Relaxed crystal structures

Sr3MgSe4 (P4/mmm), relaxed in r2SCAN+rVV10:
{"group": "P4/mmm", "cell": {"a": 4.328, "c": 12.061}, "sites": [["Sr", "1a", 0, 0, 0], ["Sr", "2h", 0.5, 0.5, 0.2574], ["Mg", "1b", 0, 0, 0.5], ["Se", "1c", 0.5, 0.5, 0], ["Se", "1d", 0.5, 0.5, 0.5], ["Se", "2g", 0, 0, 0.2663]]}

Ca3MgS4 (P4/mmm), relaxed in r2SCAN+rVV10:
{"group": "P4/mmm", "cell": {"a": 3.95, "c": 11.084}, "sites": [["Ca", "1a", 0, 0, 0], ["Ca", "2h", 0.5, 0.5, 0.2555], ["Mg", "1b", 0, 0, 0.5], ["S", "1c", 0.5, 0.5, 0], ["S", "1d", 0.5, 0.5, 0.5], ["S", "2g", 0, 0, 0.2605]]}

Ca3MgTe4 (P4/mmm), relaxed in r2SCAN+rVV10:
{"group": "P4/mmm", "cell": {"a": 4.432, "c": 12.46}, "sites": [["Ca", "1a", 0, 0, 0], ["Ca", "2h", 0.5, 0.5, 0.2533], ["Mg", "1b", 0, 0, 0.5], ["Te", "1c", 0.5, 0.5, 0], ["Te", "1d", 0.5, 0.5, 0.5], ["Te", "2g", 0, 0, 0.259]]}

Sr3MgTe4 (P4/mmm), relaxed in r2SCAN+rVV10:
{"group": "P4/mmm", "cell": {"a": 4.63, "c": 12.927}, "sites": [["Sr", "1a", 0, 0, 0], ["Sr", "2h", 0.5, 0.5, 0.2555], ["Mg", "1b", 0, 0, 0.5], ["Te", "1c", 0.5, 0.5, 0], ["Te", "1d", 0.5, 0.5, 0.5], ["Te", "2g", 0, 0, 0.2649]]}
